Relaxed structures from a DFT study of the reaction O-H* + Sn(iPr)(NMe2)3 → O-Sn(iPr)(NMe2)2* + HNMe2 (first ligand exchange) on hydroxylated bixbyite In2O3(111), with 3.4 bridging OH per nm²

They can include metastable forms and reference structures, such as a clean host or a free molecule. Learned potentials proposed many of the starting structures, and made any amorphous part.

A slab (C9H37In48N3O78Sn), relaxed in r2SCAN+rVV10 with the first 49 atoms held:
176
Lattice="14.3236 0 0 -7.1618 12.4046 0 0 0 30" pbc="T T F"
H 4.276 0.312 6.001
H 11.913 3.546 6
H 5.291 8.563 6
H 0.086 6.326 6.257
H -1.729 9.163 6.256
H 1.632 9.319 6.257
O 4.125 0.157 6.938
O 12.12 3.493 6.937
O 5.232 8.755 6.94
O -0.043 6.332 7.211
O 1.694 9.202 7.21
O -1.659 9.272 7.21
O 3.449 5.996 7.622
O -3.697 6.417 7.621
O 0.241 12.394 7.621
O 8.838 3.029 7.812
O 5.363 3.233 7.812
O 7.277 6.14 7.812
O 10.528 0.131 7.859
O 2.008 3.218 7.858
O 8.942 9.053 7.859
In -1.904 5.331 8.169
In 3.492 8.091 8.17
In -1.595 11.385 8.169
In 3.666 1.933 8.328
In 7.031 1.986 8.265
In 10.812 2.209 8.328
In 9.084 5.096 8.264
In 5.364 5.319 8.264
In 7 8.26 8.328
In -0.003 8.269 8.389
In 1.7 5.216 8.525
In -3.497 8.32 8.525
In 1.79 11.269 8.525
In 0.347 2.245 8.673
In -5.394 10.978 8.673
In 5.04 11.583 8.672
O 1.87 0.644 8.817
O 12.826 1.298 8.816
O 6.782 10.46 8.818
O -0.257 4.351 9.133
O 3.517 10.007 9.134
O -3.268 10.448 9.133
O 5.279 0.783 9.196
O 11.002 4.181 9.196
O 5.197 7.437 9.195
O -1.653 7.294 9.305
O 1.667 7.327 9.305
O -0.021 10.185 9.306
O 7.32 2.251 10.325
O 5.455 4.939 10.326
O 8.725 5.205 10.333
O 10.551 1.842 10.533
O 3.475 2.349 10.526
O 7.453 8.213 10.521
O 1.938 4.894 10.692
O -3.905 8.279 10.69
O 1.961 11.642 10.696
O 0.299 2.028 10.843
O -5.557 11.142 10.842
O 5.247 11.643 10.851
In 12.547 1.346 11.148
In 2.05 0.871 11.174
In 5.392 1.306 11.188
In 10.506 4.046 11.205
In 5.57 7.075 11.206
In 6.886 10.189 11.162
In 0.006 4.147 11.311
In -3.581 10.336 11.307
In 3.553 10.3 11.333
In 7.164 4.132 11.365
In 8.763 1.192 11.467
In 3.814 4.229 11.454
In 1.79 6.948 11.475
In 8.906 6.986 11.461
In -2.055 7.392 11.453
In 0.286 10.465 11.46
O -0.286 6.258 11.782
O 1.874 9.017 11.838
O -1.606 9.534 11.764
O -1.926 3.392 11.938
O 5.206 9.042 11.942
O -3.271 12.391 11.955
O 6.855 0.063 12.067
O 10.848 5.925 12.131
O 3.77 6.413 12.116
O 5.612 3.037 12.388
O 8.892 3.301 12.375
O 6.998 6.028 12.377
O 1.634 0.975 13.322
O 12.68 0.958 13.279
O 7.222 10.474 13.294
O 9.093 0.803 13.516
O 0.273 3.95 13.491
O 3.329 4.066 13.456
O 9.036 7.474 13.463
O -3.877 10.195 13.484
O 3.549 10.631 13.488
O 1.497 6.986 13.846
O -1.857 7.629 13.798
O 0.35 10.297 13.771
In -1.774 9.697 13.933
In -0.34 6.036 13.954
In -1.681 3.06 14.099
In 5.385 9.431 14.104
In -3.711 12.341 14.113
In 7.209 0.052 14.189
In 2.081 9.112 14.153
In 7.149 12.379 14.239
In 3.522 6.05 14.306
In -3.662 6.344 14.323
In 10.915 0.157 14.368
In 8.968 2.955 14.444
In 1.891 2.928 14.465
In 5.221 3.167 14.452
In 7.286 6.289 14.45
In 8.761 9.287 14.46
O 3.874 8.102 14.726
O -1.998 5.058 14.779
O -1.82 11.622 14.79
O 7.051 2.103 14.914
O 8.962 5.041 14.893
O 5.484 5.219 14.902
O 3.675 1.834 15.045
O 10.894 2.255 15.005
O 6.939 8.294 15.049
O 5.456 11.41 15.302
O 0.014 1.934 15.403
O -5.482 11.401 15.41
O 2.208 4.745 15.714
O -4.08 8.126 15.699
H -0.37 8.468 15.933
O 2.289 11.978 15.966
H 5.054 11.196 16.239
H -0.298 10.213 16.295
H 9.268 0.44 16.353
H -0.137 1.937 16.354
H 1.487 7.057 16.381
H -5.424 11.511 16.365
N 1.538 9.163 16.534
H 2.459 4.659 16.638
H -4.247 7.959 16.631
C 0.065 9.231 16.598
H 3.018 7.714 16.96
C 1.938 7.822 17.02
H 8.232 1.63 17.346
H 4.863 8.822 17.264
H -0.663 12.216 17.429
H -0.323 9.013 17.599
H 6.273 9.805 17.621
N 4.455 10.852 17.638
Sn 2.345 10.713 17.821
C 5.226 9.631 17.9
H 11.682 0.523 17.969
H 6.088 12.115 18.018
H 1.623 7.648 18.051
C 8.632 1.359 18.331
H 9.704 1.568 18.344
C 5.031 12.021 18.305
C -0.385 12.097 18.481
C 1.108 12.328 18.706
H -0.717 11.109 18.806
H 5.198 9.295 18.941
H 6.197 0.435 19.043
H 8.159 2.056 19.031
H 0.442 8.714 19.404
H 4.992 11.987 19.4
N 2.391 9.512 19.587
H 1.329 12.176 19.768
C 1.104 9.153 20.151
H 4.197 10.328 20.31
H 0.567 10.002 20.615
C 3.197 10.072 20.654
H 1.235 8.401 20.944
H 2.76 10.978 21.122
H 3.312 9.337 21.464

A slab (C9H37In48N3O78Sn), relaxed in r2SCAN+rVV10 with the first 49 atoms held:
176
Lattice="14.3236 0 0 -7.1618 12.4046 0 0 0 30" pbc="T T F"
H 4.276 0.312 6.001
H 11.913 3.546 6
H 5.291 8.563 6
H 0.086 6.326 6.257
H -1.729 9.163 6.256
H 1.632 9.319 6.257
O 4.125 0.157 6.938
O 12.12 3.493 6.937
O 5.232 8.755 6.94
O -0.043 6.332 7.211
O 1.694 9.202 7.21
O -1.659 9.272 7.21
O 3.449 5.996 7.622
O -3.697 6.417 7.621
O 0.241 12.394 7.621
O 8.838 3.029 7.812
O 5.363 3.233 7.812
O 7.277 6.14 7.812
O 10.528 0.131 7.859
O 2.008 3.218 7.858
O 8.942 9.053 7.859
In -1.904 5.331 8.169
In 3.492 8.091 8.17
In -1.595 11.385 8.169
In 3.666 1.933 8.328
In 7.031 1.986 8.265
In 10.812 2.209 8.328
In 9.084 5.096 8.264
In 5.364 5.319 8.264
In 7 8.26 8.328
In -0.003 8.269 8.389
In 1.7 5.216 8.525
In -3.497 8.32 8.525
In 1.79 11.269 8.525
In 0.347 2.245 8.673
In -5.394 10.978 8.673
In 5.04 11.583 8.672
O 1.87 0.644 8.817
O 12.826 1.298 8.816
O 6.782 10.46 8.818
O -0.257 4.351 9.133
O 3.517 10.007 9.134
O -3.268 10.448 9.133
O 5.279 0.783 9.196
O 11.002 4.181 9.196
O 5.197 7.437 9.195
O -1.653 7.294 9.305
O 1.667 7.327 9.305
O -0.021 10.185 9.306
O 7.324 2.246 10.328
O 5.456 4.939 10.325
O 8.727 5.2 10.335
O 10.551 1.839 10.538
O 3.472 2.351 10.524
O 7.455 8.211 10.52
O 1.937 4.896 10.691
O -3.903 8.278 10.69
O 1.96 11.643 10.701
O 0.298 2.028 10.843
O -5.555 11.142 10.84
O 5.248 11.642 10.851
In 2.049 0.871 11.172
In 5.388 1.311 11.184
In 12.548 1.345 11.15
In 10.507 4.043 11.206
In 5.572 7.074 11.205
In 6.888 10.187 11.159
In 0.006 4.149 11.31
In -3.579 10.336 11.307
In 3.554 10.303 11.335
In 7.164 4.127 11.363
In 8.767 1.188 11.485
In 3.813 4.231 11.452
In 1.789 6.951 11.475
In 8.908 6.983 11.459
In -2.055 7.392 11.454
In 0.286 10.464 11.461
O -0.287 6.259 11.781
O 1.873 9.021 11.842
O -1.603 9.533 11.767
O -1.924 3.391 11.936
O 5.206 9.042 11.939
O -3.27 12.391 11.954
O 6.851 0.064 12.06
O 10.85 5.922 12.132
O 3.77 6.415 12.114
O 5.605 3.04 12.382
O 8.893 3.287 12.377
O 7 6.024 12.375
O 1.631 0.974 13.318
O 12.681 0.959 13.282
O 7.231 10.47 13.286
O 0.272 3.953 13.49
O 3.323 4.071 13.454
O 9.039 7.469 13.46
O -3.876 10.192 13.481
O 3.552 10.635 13.49
O 9.081 0.784 13.554
O 1.498 6.991 13.841
O -1.856 7.63 13.803
O 0.348 10.307 13.784
In -1.773 9.696 13.937
In -0.338 6.039 13.954
In -1.679 3.063 14.097
In 5.388 9.431 14.098
In -3.72 12.34 14.111
In 7.168 0.072 14.174
In 2.084 9.12 14.158
In 7.152 12.374 14.236
In 3.52 6.056 14.304
In -3.661 6.342 14.326
In 10.929 0.159 14.388
In 8.965 2.953 14.447
In 5.207 3.178 14.447
In 7.286 6.286 14.448
In 1.887 2.929 14.464
In 8.763 9.283 14.455
O 3.875 8.105 14.728
O -1.994 5.061 14.781
O -1.834 11.622 14.795
O 7.035 2.121 14.892
O 8.96 5.038 14.894
O 5.479 5.226 14.9
O 3.67 1.835 15.04
O 10.894 2.267 14.995
O 6.942 8.291 15.04
O 5.48 11.397 15.296
O 0.016 1.934 15.402
O -5.477 11.4 15.406
O 2.207 4.745 15.709
O -4.087 8.122 15.701
H -0.4 8.572 16.024
O 2.484 11.968 16.076
H 5.104 11.152 16.24
H 1.408 7.051 16.32
H -0.188 10.316 16.307
H 9.35 0.405 16.443
H -0.131 1.937 16.354
H -5.417 11.513 16.361
N 1.571 9.145 16.547
H 2.44 4.669 16.639
H -4.264 7.951 16.631
C 0.109 9.324 16.647
H 2.96 7.605 16.954
C 1.885 7.769 16.993
H 4.913 8.698 17.178
H 7.813 1.227 17.284
H -0.45 12.255 17.309
H 6.371 9.64 17.426
N 4.589 10.726 17.636
H -0.27 9.179 17.665
C 5.35 9.483 17.797
C 7.339 0.487 17.938
Sn 2.481 10.612 17.857
H 1.54 7.575 18.01
H 6.253 11.958 17.978
H 11.851 0.374 18.088
C 5.216 11.851 18.33
H 6.662 1.063 18.58
H 5.411 9.123 18.828
C 1.172 12.121 18.797
H 9.785 1.338 18.973
H 0.546 8.766 19.42
H 5.253 11.75 19.422
H 0.615 11.482 19.491
C 9.201 0.672 19.618
N 2.569 9.366 19.572
H 8.573 1.314 20.247
C 1.325 8.929 20.166
H 9.896 0.147 20.278
H 4.426 10.092 20.253
C 3.496 9.68 20.636
H 1.459 7.975 20.701
H 0.922 9.647 20.906
H 3.754 8.775 21.211
H 3.087 10.404 21.367

A slab (C9H37In48N3O78Sn), relaxed in r2SCAN+rVV10 with the first 49 atoms held:
176
Lattice="14.3236 0 0 -7.1618 12.4046 0 0 0 30" pbc="T T F"
H 4.276 0.312 6.001
H 11.913 3.546 6
H 5.291 8.563 6
H 0.086 6.326 6.257
H -1.729 9.163 6.256
H 1.632 9.319 6.257
O 4.125 0.157 6.938
O 12.12 3.493 6.937
O 5.232 8.755 6.94
O -0.043 6.332 7.211
O 1.694 9.202 7.21
O -1.659 9.272 7.21
O 3.449 5.996 7.622
O -3.697 6.417 7.621
O 0.241 12.394 7.621
O 8.838 3.029 7.812
O 5.363 3.233 7.812
O 7.277 6.14 7.812
O 10.528 0.131 7.859
O 2.008 3.218 7.858
O 8.942 9.053 7.859
In -1.904 5.331 8.169
In 3.492 8.091 8.17
In -1.595 11.385 8.169
In 3.666 1.933 8.328
In 7.031 1.986 8.265
In 10.812 2.209 8.328
In 9.084 5.096 8.264
In 5.364 5.319 8.264
In 7 8.26 8.328
In -0.003 8.269 8.389
In 1.7 5.216 8.525
In -3.497 8.32 8.525
In 1.79 11.269 8.525
In 0.347 2.245 8.673
In -5.394 10.978 8.673
In 5.04 11.583 8.672
O 1.87 0.644 8.817
O 12.826 1.298 8.816
O 6.782 10.46 8.818
O -0.257 4.351 9.133
O 3.517 10.007 9.134
O -3.268 10.448 9.133
O 5.279 0.783 9.196
O 11.002 4.181 9.196
O 5.197 7.437 9.195
O -1.653 7.294 9.305
O 1.667 7.327 9.305
O -0.021 10.185 9.306
O 7.271 2.265 10.345
O 8.702 5.195 10.328
O 5.405 4.939 10.35
O 10.544 1.848 10.522
O 7.452 8.206 10.514
O 3.481 2.365 10.579
O 1.956 4.879 10.723
O -3.911 8.26 10.68
O 1.948 11.657 10.675
O 0.294 2.024 10.842
O -5.556 11.12 10.833
O 5.27 11.655 10.836
In 2.059 0.852 11.134
In 6.888 10.176 11.141
In 5.391 1.324 11.228
In 12.534 1.35 11.164
In 10.493 4.042 11.203
In 5.552 7.063 11.201
In 0.007 4.134 11.312
In -3.573 10.305 11.289
In 3.576 10.353 11.291
In 8.742 1.207 11.448
In 7.122 4.14 11.394
In -2.065 7.377 11.442
In 0.261 10.495 11.439
In 1.798 6.928 11.465
In 8.896 6.973 11.455
In 3.807 4.23 11.61
O 1.901 9.031 11.745
O -0.292 6.246 11.758
O -1.597 9.506 11.764
O 5.194 9.04 11.914
O -3.26 12.345 11.896
O -1.929 3.39 11.951
O 6.856 0.057 12.116
O 10.838 5.919 12.13
O 3.772 6.426 12.178
O 8.872 3.33 12.369
O 6.992 6.045 12.375
O 5.542 3.088 12.48
O 1.612 0.908 13.25
O 12.64 0.938 13.298
O 7.2 10.471 13.28
O 9.145 0.83 13.434
O 3.627 10.702 13.435
O 0.282 3.947 13.514
O 9.027 7.472 13.461
O -3.868 10.143 13.465
O 3.254 4.182 13.687
O 1.482 7.016 13.801
O -1.873 7.602 13.795
O 0.379 10.211 13.757
In -0.364 6.041 13.914
In 2.131 9.142 13.912
In -1.738 9.651 13.944
In -3.65 12.231 14.034
In -1.692 3.042 14.116
In 5.397 9.453 14.063
In 7.139 12.374 14.194
In 10.646 6.321 14.326
In 0.175 12.391 14.293
In 10.84 0.179 14.442
In 1.877 2.777 14.367
In 8.974 2.938 14.43
In 3.531 6.178 14.401
In 7.296 6.311 14.441
In 8.761 9.28 14.467
In 5.255 3.175 14.641
O 3.823 8.254 14.724
O 3.725 1.693 14.822
O -2.002 5.046 14.771
O -1.759 11.545 14.789
O 7.101 2.065 14.852
O 8.952 5.037 14.896
O 5.48 5.332 14.936
O 10.89 2.261 15.042
O 6.921 8.323 15.043
O -0.015 1.886 15.358
O -5.503 11.374 15.383
O 5.462 11.439 15.383
O -4.108 8.099 15.702
O 1.952 11.841 15.664
H 0.904 4.807 16.117
H 0.559 6.568 16.178
H 0.03 1.952 16.319
H 5.544 11.311 16.334
H -5.413 11.481 16.335
H 3.022 2.499 16.385
O 2.459 3.291 16.453
C 1.126 5.739 16.63
N 2.558 6.07 16.603
H -4.236 7.954 16.643
H 2.017 8.108 16.622
H 1.894 12.004 16.61
H 5.654 1.095 16.94
H 6.865 4.54 16.885
N 5.264 3.173 17.013
H 5.65 7.086 17.005
H 7.337 2.851 17.1
C 2.64 7.414 17.2
H 3.652 7.803 17.182
C 6.614 3.615 17.398
H 4.042 1.493 17.528
C 5.085 1.808 17.545
Sn 3.728 4.552 17.729
H 0.744 5.655 17.656
H 6.892 6.318 17.981
C 5.949 6.867 18.031
H 2.251 7.416 18.227
H 0.785 3.682 18.469
H 6.701 3.768 18.48
H 6.172 7.824 18.52
H 5.434 1.746 18.583
C 4.907 6.103 18.842
H 1.415 2.083 18.881
H 4.076 6.78 19.05
C 1.389 3.144 19.196
N 2.707 3.721 19.329
H 3.445 1.884 20.108
H 6.247 4.946 20.145
H 0.868 3.177 20.164
C 5.459 5.699 20.205
C 3.472 2.97 20.304
H 4.52 3.269 20.313
H 5.906 6.58 20.684
H 4.68 5.33 20.871
H 3.076 3.121 21.32

A slab (C9H37In48N3O78Sn), relaxed in r2SCAN+rVV10 with the first 49 atoms held:
176
Lattice="14.3236 0 0 -7.1618 12.4046 0 0 0 30" pbc="T T F"
H 4.276 0.312 6.001
H 11.913 3.546 6
H 5.291 8.563 6
H 0.086 6.326 6.257
H -1.729 9.163 6.256
H 1.632 9.319 6.257
O 4.125 0.157 6.938
O 12.12 3.493 6.937
O 5.232 8.755 6.94
O -0.043 6.332 7.211
O 1.694 9.202 7.21
O -1.659 9.272 7.21
O 3.449 5.996 7.622
O -3.696 6.416 7.621
O 0.241 12.394 7.621
O 8.838 3.029 7.812
O 5.363 3.233 7.812
O 7.277 6.14 7.812
O 10.528 0.13 7.859
O 2.008 3.218 7.858
O 8.942 9.052 7.859
In -1.904 5.331 8.169
In 3.492 8.091 8.17
In -1.595 11.385 8.169
In 3.666 1.933 8.328
In 7.031 1.986 8.265
In 10.812 2.209 8.328
In 9.084 5.096 8.264
In 5.364 5.319 8.264
In 7 8.26 8.328
In -0.003 8.269 8.389
In 1.7 5.216 8.525
In -3.497 8.32 8.525
In 1.79 11.269 8.525
In 0.347 2.245 8.673
In -5.394 10.978 8.673
In 5.04 11.583 8.672
O 1.87 0.644 8.817
O 12.826 1.298 8.816
O 6.782 10.46 8.818
O -0.257 4.351 9.133
O 3.517 10.007 9.134
O -3.268 10.448 9.133
O 5.279 0.783 9.196
O 11.002 4.181 9.196
O 5.198 7.437 9.195
O -1.653 7.294 9.305
O 1.667 7.327 9.305
O -0.021 10.185 9.306
O 7.314 2.243 10.33
O 5.444 4.946 10.33
O 8.72 5.213 10.329
O 10.55 1.846 10.525
O 3.482 2.341 10.525
O 7.445 8.214 10.525
O 1.942 4.884 10.69
O -3.906 8.277 10.69
O 1.956 11.645 10.69
O 0.293 2.025 10.844
O -5.557 11.134 10.844
O 5.257 11.647 10.844
In 2.059 0.869 11.164
In 5.415 1.278 11.208
In 12.537 1.349 11.164
In 10.505 4.051 11.208
In 5.558 7.072 11.207
In 6.882 10.184 11.164
In 0 4.142 11.312
In -3.578 10.33 11.312
In 3.57 10.335 11.312
In 7.159 4.134 11.362
In 8.762 1.198 11.465
In 3.815 4.214 11.465
In 1.785 6.925 11.455
In 8.9 6.99 11.465
In -2.06 7.393 11.455
In 0.268 10.488 11.455
O -0.293 6.259 11.777
O 1.883 9.022 11.778
O -1.598 9.525 11.777
O -1.931 3.395 11.949
O 5.183 9.035 11.948
O -3.259 12.376 11.948
O 6.876 0.045 12.14
O 10.842 5.933 12.139
O 3.76 6.423 12.14
O 5.602 3.039 12.376
O 8.886 3.333 12.376
O 6.99 6.03 12.376
O 1.66 0.973 13.293
O 12.645 0.951 13.293
O 7.172 10.477 13.292
O 9.136 0.847 13.468
O 0.273 3.966 13.484
O 3.324 4.066 13.468
O 9.018 7.489 13.467
O -3.867 10.182 13.485
O 3.587 10.659 13.485
O 1.49 6.975 13.823
O -1.869 7.624 13.823
O 0.372 10.208 13.824
In -0.356 6.033 13.955
In 2.11 9.081 13.956
In -1.762 9.693 13.955
In -1.672 3.042 14.114
In 5.358 9.436 14.113
In -3.694 12.328 14.113
In 14.321 -0.001 14.211
In 7.332 0.004 14.331
In 3.497 6.049 14.331
In 10.65 6.348 14.33
In 8.966 2.952 14.445
In 5.232 3.159 14.445
In 7.279 6.289 14.444
In 10.851 0.172 14.458
In 1.882 2.918 14.458
In 8.745 9.311 14.457
O -2.005 5.047 14.795
O 3.789 8.145 14.795
O -1.791 11.614 14.795
O 7.055 2.12 14.906
O 8.956 5.051 14.905
O 5.467 5.231 14.905
O 3.68 1.832 15.046
O 10.892 2.272 15.045
O 6.905 8.298 15.044
O 0.053 1.941 15.367
O -5.513 11.384 15.368
O 5.451 11.482 15.369
O 2.192 4.768 15.731
O -4.133 8.118 15.731
O 1.934 11.922 15.733
H -0.034 1.871 16.357
H 5.553 11.436 16.358
H -5.53 11.493 16.358
H 2.501 4.672 16.637
H -4.375 7.895 16.635
H 1.863 12.249 16.635
H 3.625 0.105 17.302
H 11.992 1.368 17.338
H 12.393 3.071 17.32
H 5.428 9.192 17.298
H 7.109 9.673 17.336
H 2.364 1.315 17.351
C 2.791 0.479 17.906
C 12.496 2.151 17.906
C 6.176 9.723 17.898
H 0.226 3.832 18.038
H -3.985 10.243 17.969
H 3.697 10.735 17.979
N -0.407 1.833 18.079
N 5.758 11.116 18.086
N -5.364 11.819 18.086
C 0.289 2.96 18.7
C -4.738 10.632 18.667
C 4.422 11.17 18.679
H 1.346 2.731 18.85
H 6.29 9.174 18.845
H -5.476 9.845 18.834
H 3.208 0.846 18.855
H 11.969 2.306 18.86
H 4.121 12.202 18.872
Sn 7.156 12.39 18.911
H 4.348 10.608 19.622
H -4.23 10.838 19.621
H -0.144 3.249 19.67
C -7.148 12.378 21.098
H 2.176 0.126 21.292
H 1.36 1.69 21.289
H 7.89 10.333 21.316
H 6.131 10.461 21.261
H 13.459 0.555 21.395
C 1.276 0.653 21.619
C 7.04 10.95 21.617
H 1.284 0.653 22.714
H 7.012 10.945 22.712

A slab (C7H30In48N2O78Sn), relaxed in r2SCAN+rVV10 with the first 49 atoms held:
166
Lattice="14.3236 0 0 -7.1618 12.4046 0 0 0 30" pbc="T T F"
H 4.276 0.312 6.001
H 11.913 3.546 6
H 5.291 8.563 6
H 0.086 6.326 6.257
H -1.729 9.163 6.256
H 1.632 9.319 6.257
O 4.125 0.157 6.938
O 12.12 3.493 6.937
O 5.232 8.755 6.94
O -0.043 6.332 7.211
O 1.694 9.202 7.21
O -1.659 9.272 7.21
O 3.449 5.996 7.622
O -3.697 6.417 7.621
O 0.241 12.394 7.621
O 8.838 3.029 7.812
O 5.363 3.233 7.812
O 7.277 6.14 7.812
O 10.528 0.131 7.859
O 2.008 3.218 7.858
O 8.942 9.053 7.859
In -1.904 5.331 8.169
In 3.492 8.091 8.17
In -1.595 11.385 8.169
In 3.666 1.933 8.328
In 7.031 1.986 8.265
In 10.812 2.209 8.328
In 9.084 5.096 8.264
In 5.364 5.319 8.264
In 7 8.26 8.328
In -0.003 8.269 8.389
In 1.7 5.216 8.525
In -3.497 8.32 8.525
In 1.79 11.269 8.525
In 0.347 2.245 8.673
In -5.394 10.978 8.673
In 5.04 11.583 8.672
O 1.87 0.644 8.817
O 12.826 1.298 8.816
O 6.782 10.46 8.818
O -0.257 4.351 9.133
O 3.517 10.007 9.134
O -3.268 10.448 9.133
O 5.279 0.783 9.196
O 11.002 4.181 9.196
O 5.197 7.437 9.195
O -1.653 7.294 9.305
O 1.667 7.327 9.305
O -0.021 10.185 9.306
O 7.271 2.264 10.347
O 5.423 4.935 10.349
O 8.708 5.207 10.328
O 10.54 1.846 10.511
O 7.461 8.223 10.514
O 3.481 2.36 10.559
O 1.949 4.87 10.726
O -3.902 8.277 10.68
O 1.955 11.636 10.683
O 0.284 2.028 10.839
O -5.554 11.135 10.839
O 5.257 11.638 10.831
In 2.049 0.866 11.139
In 5.398 1.31 11.226
In 12.522 1.34 11.174
In 10.497 4.051 11.206
In 5.6 7.078 11.183
In 6.886 10.19 11.165
In -0.022 4.14 11.31
In -3.571 10.327 11.298
In 3.577 10.331 11.31
In 8.748 1.2 11.44
In 7.132 4.14 11.398
In 1.778 6.923 11.438
In 0.269 10.486 11.447
In 8.914 6.989 11.46
In -2.057 7.397 11.451
In 3.813 4.209 11.569
O -0.277 6.272 11.779
O 1.892 9.003 11.786
O -1.594 9.524 11.76
O -3.275 12.38 11.94
O -1.943 3.384 11.962
O 5.197 9.025 11.951
O 6.862 0.048 12.105
O 10.844 5.938 12.128
O 3.776 6.433 12.086
O 8.875 3.331 12.36
O 7.019 6.056 12.366
O 5.525 3.072 12.478
O 12.607 0.898 13.271
O 1.637 1.004 13.262
O 7.186 10.507 13.286
O 9.146 0.816 13.418
O 0.26 3.982 13.475
O 9.042 7.526 13.463
O -3.847 10.155 13.457
O 3.597 10.661 13.462
O 3.309 4.178 13.696
O -1.844 7.624 13.8
O 0.37 10.202 13.784
In -0.349 6.042 13.948
O 1.542 6.946 13.908
In -1.752 9.684 13.944
In 2.114 9.113 13.964
In 5.393 9.473 14.11
In -3.709 12.272 14.077
In 14.303 0.008 14.238
In -1.711 3.033 14.152
In 3.679 6.219 14.201
In 7.347 0.003 14.282
In 1.825 2.855 14.336
In -3.657 6.361 14.329
In 10.84 0.175 14.441
In 8.979 2.965 14.423
In 7.351 6.362 14.433
In 8.769 9.35 14.49
In 5.277 3.206 14.645
O 7.104 2.104 14.814
O -2.007 5.062 14.765
O 5.529 5.36 14.825
O 3.814 8.218 14.8
O -1.773 11.614 14.757
O 8.974 5.067 14.884
O 10.851 2.262 15.032
O 3.679 1.721 15.095
O 6.937 8.352 15.054
O -5.475 11.452 15.316
O -0.345 1.822 15.378
O 5.429 11.408 15.381
O -4.085 8.144 15.698
O 1.929 11.868 15.666
H 0.202 2.247 16.078
H -5.133 11.891 16.212
H 5.527 11.338 16.337
O 1.675 3.222 16.36
H -4.188 8.008 16.644
H 1.88 12.035 16.611
H -2.575 11.803 16.936
H 5.997 1.168 17.011
N 5.118 3.09 16.979
Sn 3.136 2.243 17.237
H 4.549 5.094 17.335
N 2.677 0.141 17.447
H 7.108 2.483 17.381
H 6.282 4.792 17.406
C 6.086 2.124 17.528
C 5.301 4.376 17.659
H -3.662 10.618 17.658
C -3.34 11.668 17.705
H 0.762 0.533 18.233
H -5.881 11.247 18.323
C -5.542 12.287 18.423
H 5.923 1.972 18.604
H 1.632 4.66 18.605
H 5.246 4.265 18.748
H -2.893 11.829 18.696
C 2.626 2.859 19.309
H 1.685 2.313 19.426
C 2.299 4.345 19.409
H 3.194 4.967 19.369
H 1.941 0.025 19.463
H 3.799 1.327 20.346
H 4.542 2.924 20.346
C 3.586 2.398 20.398
H 1.804 4.559 20.364
H 3.169 2.6 21.393
